Relaxed structures from a DFT study of Al(NMe2)3 adsorbed on Si(100)-(2×1), with one H on each dimer atom

They can include metastable forms and reference structures, such as a clean host or a free molecule. Learned potentials proposed many of the starting structures, and made any amorphous part.

A slab (AlC6H42N3Si56), relaxed in r2SCAN+rVV10 with the first 32 atoms held:
108
Lattice="10.8715 0 0 0 10.8715 0 0 0 34" pbc="T T F"
H 0.806 0.806 5.006
H 6.239 0.804 5
H 1.912 1.912 5.006
H 7.35 1.914 5
H 3.524 3.524 5.006
H 8.957 3.522 5
H 4.63 4.63 5.006
H 10.068 4.632 5
H 0.804 6.239 5
H 6.242 6.242 5.006
H 7.348 7.348 5.006
H 1.914 7.35 5
H 3.522 8.957 5
H 8.959 8.959 5.006
H 4.632 10.068 5
H 10.066 10.066 5.006
Si 0 0 5.928
Si 5.436 0 5.928
Si 2.718 2.718 5.928
Si 8.154 2.718 5.928
Si 0 5.436 5.928
Si 5.436 5.436 5.928
Si 2.718 8.154 5.928
Si 8.154 8.154 5.928
Si 4.077 1.359 7.287
Si 9.513 1.359 7.287
Si 1.359 4.077 7.287
Si 6.795 4.077 7.287
Si 4.077 6.795 7.287
Si 9.513 6.795 7.287
Si 1.359 9.513 7.287
Si 6.795 9.513 7.287
Si 8.132 0.021 8.645
Si 5.459 2.692 8.64
Si 10.848 2.742 8.643
Si 8.177 5.414 8.645
Si 2.693 5.462 8.643
Si 0.022 8.132 8.643
Si 5.414 8.177 8.644
Si 2.742 10.848 8.645
Si 1.358 1.358 9.917
Si 4.076 4.075 9.909
Si 6.796 6.797 9.921
Si 9.514 9.511 9.922
Si 6.793 1.356 10.082
Si 9.516 4.08 10.085
Si 1.358 6.801 10.085
Si 4.077 9.509 10.086
Si 2.716 2.723 11.226
Si 5.433 5.431 11.224
Si 8.155 8.155 11.243
Si 0.004 10.87 11.236
Si 8.153 2.717 11.476
Si 0.001 5.444 11.488
Si 2.716 8.155 11.492
Si 5.435 10.868 11.486
Si 9.585 1.284 12.717
Si 3.997 1.437 12.713
Si 1.44 4.01 12.721
Si 6.721 4.152 12.713
Si 4.151 6.707 12.719
Si 9.438 6.873 12.739
Si 6.871 9.438 12.736
Si 1.286 9.595 12.741
Si 2.199 0.538 13.94
Si 0.494 2.229 13.93
Si 4.94 3.213 13.93
Si 7.644 5.933 13.947
Si 5.94 7.63 13.927
Si 3.236 4.917 13.952
Si 10.367 8.666 13.958
Si 8.663 10.372 13.951
H 2.562 0.222 15.349
H 0.119 2.605 15.326
H 5.338 2.803 15.308
H 7.999 5.542 15.345
H 5.525 7.969 15.326
H 8.292 10.775 15.34
H 2.866 5.282 15.352
H 10.753 8.291 15.351
H 3.151 8.694 15.403
H 4.94 10.283 16.249
H 2.615 7.4 16.488
C 2.976 8.43 16.464
H 8.499 7.728 16.559
H 7.193 8.92 16.636
H 2.169 9.085 16.82
C 7.778 8.219 17.233
H 4.237 3.701 17.253
N 4.172 8.581 17.261
C 4.65 9.945 17.261
H 5.86 4.363 17.48
H 3.873 10.637 17.614
Al 5.16 7.16 17.707
C 4.859 4.32 17.916
H 2.273 5.071 17.851
N 6.927 7.257 17.894
H 5.518 10.054 17.914
H 8.367 8.807 17.954
N 4.301 5.646 18.068
H 8.4 5.746 18.081
C 2.939 5.595 18.555
C 7.697 6.329 18.696
H 2.542 6.6 18.711
H 4.929 3.791 18.879
H 7.043 5.628 19.216
H 2.877 5.059 19.514
H 8.293 6.856 19.455

A slab (AlC6H42N3Si56), relaxed in r2SCAN+rVV10 with the first 32 atoms held:
108
Lattice="10.8715 0 0 0 10.8715 0 0 0 34" pbc="T T F"
H 0.806 0.806 5.006
H 6.239 0.804 5
H 1.912 1.912 5.006
H 7.35 1.914 5
H 3.524 3.524 5.006
H 8.957 3.522 5
H 4.63 4.63 5.006
H 10.068 4.632 5
H 0.804 6.239 5
H 6.242 6.242 5.006
H 7.348 7.348 5.006
H 1.914 7.35 5
H 3.522 8.957 5
H 8.959 8.959 5.006
H 4.632 10.068 5
H 10.066 10.066 5.006
Si 0 0 5.928
Si 5.436 0 5.928
Si 2.718 2.718 5.928
Si 8.154 2.718 5.928
Si 0 5.436 5.928
Si 5.436 5.436 5.928
Si 2.718 8.154 5.928
Si 8.154 8.154 5.928
Si 4.077 1.359 7.287
Si 9.513 1.359 7.287
Si 1.359 4.077 7.287
Si 6.795 4.077 7.287
Si 4.077 6.795 7.287
Si 9.513 6.795 7.287
Si 1.359 9.513 7.287
Si 6.795 9.513 7.287
Si 8.13 0.024 8.643
Si 5.459 2.698 8.644
Si 10.849 2.742 8.646
Si 8.175 5.413 8.645
Si 2.694 5.457 8.643
Si 0.026 8.129 8.642
Si 5.413 8.178 8.644
Si 2.741 10.848 8.643
Si 1.361 1.359 9.919
Si 4.076 4.078 9.92
Si 6.794 6.796 9.92
Si 9.516 9.512 9.911
Si 6.798 1.364 10.082
Si 9.512 4.078 10.086
Si 1.357 6.79 10.084
Si 4.077 9.514 10.084
Si 10.868 0.001 11.229
Si 2.723 2.714 11.237
Si 5.428 5.443 11.238
Si 8.165 8.15 11.228
Si 5.439 0.007 11.479
Si 8.154 2.721 11.49
Si 10.87 5.433 11.491
Si 2.715 8.151 11.48
Si 9.594 1.284 12.729
Si 4.009 1.435 12.735
Si 1.433 3.991 12.726
Si 6.712 4.16 12.723
Si 4.145 6.728 12.737
Si 9.437 6.869 12.736
Si 6.882 9.445 12.702
Si 1.279 9.585 12.713
Si 2.22 0.486 13.937
Si 0.524 2.192 13.947
Si 3.216 4.924 13.942
Si 7.628 5.956 13.939
Si 5.948 7.67 13.924
Si 10.365 8.666 13.944
Si 8.66 10.366 13.941
Si 4.931 3.232 13.955
H 2.587 0.077 15.324
H 0.178 2.553 15.348
H 5.335 2.874 15.345
H 2.787 5.299 15.334
H 7.952 5.598 15.349
H 5.622 8.085 15.317
H 10.747 8.302 15.34
H 8.273 10.739 15.335
H 9.927 4.453 15.882
H 0.026 5.911 16.148
H 3.62 7.794 16.394
C 10.403 5.077 16.656
H 4.029 1.797 16.897
H 4.501 6.35 16.912
H 2.278 2.016 17.033
C 3.798 7.118 17.246
H 9.587 5.496 17.267
H 1.378 8.23 17.28
H 10.243 2.504 17.408
N 0.471 4.317 17.444
C 3.226 2.159 17.557
Al 2.177 4.795 17.626
N 2.566 6.53 17.713
N 3.412 3.549 17.912
H 5.53 3.533 17.886
H 4.296 7.711 18.028
C 10.708 3.206 18.119
C 1.607 7.54 18.107
H 3.224 1.506 18.444
H 0.671 7.081 18.431
C 4.689 3.78 18.553
H 0.561 2.647 18.714
H 9.911 3.549 18.796
H 4.79 4.825 18.851
H 1.987 8.151 18.939
H 4.803 3.162 19.456

A slab (AlC6H42N3Si56), relaxed in r2SCAN+rVV10 with the first 32 atoms held:
108
Lattice="10.8715 0 0 0 10.8715 0 0 0 34" pbc="T T F"
H 0.806 0.806 5.006
H 6.239 0.804 5
H 1.912 1.912 5.006
H 7.35 1.914 5
H 3.524 3.524 5.006
H 8.957 3.522 5
H 4.63 4.63 5.006
H 10.068 4.632 5
H 0.804 6.239 5
H 6.242 6.242 5.006
H 7.348 7.348 5.006
H 1.914 7.35 5
H 3.522 8.957 5
H 8.959 8.959 5.006
H 4.632 10.068 5
H 10.066 10.066 5.006
Si 0 0 5.928
Si 5.436 0 5.928
Si 2.718 2.718 5.928
Si 8.154 2.718 5.928
Si 0 5.436 5.928
Si 5.436 5.436 5.928
Si 2.718 8.154 5.928
Si 8.154 8.154 5.928
Si 4.077 1.359 7.287
Si 9.513 1.359 7.287
Si 1.359 4.077 7.287
Si 6.795 4.077 7.287
Si 4.077 6.795 7.287
Si 9.513 6.795 7.287
Si 1.359 9.513 7.287
Si 6.795 9.513 7.287
Si 8.129 0.025 8.64
Si 5.452 2.703 8.641
Si 10.849 2.742 8.643
Si 8.17 5.417 8.648
Si 2.698 5.461 8.646
Si 0.034 8.123 8.638
Si 5.412 8.173 8.646
Si 2.742 10.845 8.647
Si 1.362 1.362 9.918
Si 4.077 4.085 9.93
Si 6.783 6.792 9.933
Si 9.517 9.503 9.894
Si 6.782 1.363 10.07
Si 9.519 4.086 10.08
Si 1.373 6.799 10.091
Si 4.071 9.499 10.089
Si 2.72 2.722 11.24
Si 8.165 8.154 11.216
Si 0.003 10.854 11.21
Si 5.422 5.44 11.275
Si 8.141 2.729 11.456
Si 0.013 5.446 11.484
Si 2.725 8.143 11.523
Si 5.429 10.866 11.466
Si 9.56 1.269 12.657
Si 4.001 1.423 12.716
Si 1.439 4.011 12.739
Si 6.74 4.157 12.737
Si 9.446 6.877 12.716
Si 6.87 9.435 12.688
Si 1.275 9.595 12.738
Si 4.16 6.721 12.815
Si 2.18 0.542 13.931
Si 0.446 2.205 13.875
Si 4.978 3.173 13.942
Si 10.332 8.689 13.936
Si 8.634 10.386 13.911
Si 3.27 4.857 13.997
Si 7.678 5.948 13.956
Si 6.004 7.662 13.962
H 1.565 6.789 15.118
H 10.849 2.538 15.253
H 5.366 2.743 15.316
H 8.106 5.577 15.335
H 5.728 8.125 15.347
H 3.065 8.227 15.278
H 10.671 8.34 15.348
H 8.257 10.783 15.3
H 2.515 0.244 15.351
H 0.651 5.32 15.504
H 5.429 5.593 15.58
N 2.763 5.152 15.739
C 1.506 5.939 15.795
H 1.771 3.274 15.957
H 3.94 9.505 16.107
C 3.275 8.64 16.27
H 3.461 3.296 16.526
C 2.537 3.865 16.461
Al 4.365 5.977 16.745
H 2.326 9.043 16.664
H 1.355 6.319 16.807
N 3.873 7.67 17.145
H 6.328 3.965 17.362
H 2.2 4.083 17.476
H 5.047 9.126 18.141
N 4.732 5.015 18.223
H 5.24 2.953 18.333
C 5.707 3.953 18.262
C 4.34 8.309 18.36
H 3.509 8.752 18.931
H 4.848 7.591 19.004
H 6.376 4.046 19.131
C 3.933 5.046 19.423
H 3.188 5.845 19.376
H 3.395 4.095 19.59
H 4.545 5.217 20.323

A slab (AlC6H42N3Si56), relaxed in r2SCAN+rVV10 with the first 32 atoms held:
108
Lattice="10.8715 0 0 0 10.8715 0 0 0 34" pbc="T T F"
H 0.806 0.806 5.006
H 6.239 0.804 5
H 1.912 1.912 5.006
H 7.35 1.914 5
H 3.524 3.524 5.006
H 8.957 3.522 5
H 4.63 4.63 5.006
H 10.068 4.632 5
H 0.804 6.239 5
H 6.242 6.242 5.006
H 7.348 7.348 5.006
H 1.914 7.35 5
H 3.522 8.957 5
H 8.959 8.959 5.006
H 4.632 10.068 5
H 10.066 10.066 5.006
Si 0 0 5.928
Si 5.436 0 5.928
Si 2.718 2.718 5.928
Si 8.154 2.718 5.928
Si 0 5.436 5.928
Si 5.436 5.436 5.928
Si 2.718 8.154 5.928
Si 8.154 8.154 5.928
Si 4.077 1.359 7.287
Si 9.513 1.359 7.287
Si 1.359 4.077 7.287
Si 6.795 4.077 7.287
Si 4.077 6.795 7.287
Si 9.513 6.795 7.287
Si 1.359 9.513 7.287
Si 6.795 9.513 7.287
Si 8.131 0.023 8.643
Si 5.456 2.697 8.643
Si 10.849 2.741 8.642
Si 8.179 5.414 8.644
Si 2.694 5.46 8.644
Si 0.025 8.129 8.645
Si 5.412 8.178 8.642
Si 2.741 10.846 8.645
Si 1.36 1.361 9.916
Si 4.075 4.08 9.919
Si 6.793 6.795 9.913
Si 9.513 9.511 9.916
Si 6.792 1.358 10.079
Si 9.521 4.081 10.084
Si 1.361 6.796 10.09
Si 4.072 9.505 10.087
Si 2.714 2.722 11.234
Si 5.429 5.447 11.23
Si 8.149 8.154 11.23
Si 0.003 10.87 11.229
Si 8.15 2.725 11.47
Si 0.012 5.433 11.496
Si 2.724 8.142 11.502
Si 5.429 10.87 11.478
Si 9.579 1.286 12.706
Si 4.005 1.442 12.716
Si 1.474 4.022 12.745
Si 6.711 4.153 12.704
Si 9.434 6.871 12.722
Si 6.858 9.432 12.719
Si 1.283 9.589 12.73
Si 4.14 6.685 12.75
Si 2.215 0.515 13.935
Si 0.508 2.21 13.905
Si 4.918 3.244 13.922
Si 7.636 5.94 13.925
Si 5.937 7.639 13.942
Si 10.34 8.681 13.928
Si 8.641 10.378 13.927
Si 3.211 4.95 14.069
H 0.272 5.438 15.242
H 2.531 7.874 15.216
H 2.574 0.172 15.345
H 0.108 2.543 15.317
H 5.372 2.813 15.277
H 7.997 5.561 15.326
H 10.684 8.332 15.338
H 8.275 10.755 15.326
H 5.613 8.002 15.353
C 2.776 8.176 16.24
H 3.624 8.876 16.183
C 0.129 5.462 16.323
Al 3.017 5.305 16.529
H 1.051 3.684 16.624
H 9.999 5.098 16.562
H 1.917 8.752 16.623
H 0.24 6.489 16.668
N 1.163 4.634 16.98
N 3.074 7.028 17.06
H 4.567 2.155 17.264
H 6.158 3.971 17.338
H 2.843 2.48 17.355
N 4.055 4.198 17.515
C 3.815 2.796 17.749
H 5.592 5.621 17.653
C 5.405 4.567 17.88
C 0.952 4.615 18.445
C 3.455 7.426 18.397
H 4.349 8.07 18.395
H 10.814 4.272 18.684
H 3.831 2.544 18.824
H 1.087 5.628 18.82
H 1.69 3.966 18.91
H 2.656 8 18.897
H 5.593 4.42 18.956
H 3.675 6.551 19.013

The free adsorbate (AlC6H18N3), relaxed in r2SCAN+rVV10:
28
AlC6H18N3
Al 0.004 0.004 0.003
C -2.23 -1.564 0.826
N -0.855 -1.506 0.377
C -0.269 -2.825 0.265
H -2.312 -2.051 1.808
H -2.652 -0.562 0.918
H -2.864 -2.134 0.13
H 0.76 -2.765 -0.092
H -0.83 -3.455 -0.442
H -0.261 -3.353 1.23
C -2.173 1.344 -1.25
N -0.908 1.425 -0.551
C -0.481 2.795 -0.366
H -2.119 1.826 -2.237
H -2.981 1.841 -0.693
H -2.465 0.304 -1.406
H -1.223 3.374 0.203
H 0.462 2.838 0.182
H -0.337 3.312 -1.326
C 2.621 0.996 -0.559
N 1.77 0.09 0.182
C 2.533 -0.745 1.086
H 2.034 1.595 -1.258
H 3.378 0.451 -1.142
H 3.161 1.686 0.106
H 1.875 -1.402 1.658
H 3.108 -0.141 1.803
H 3.255 -1.377 0.547
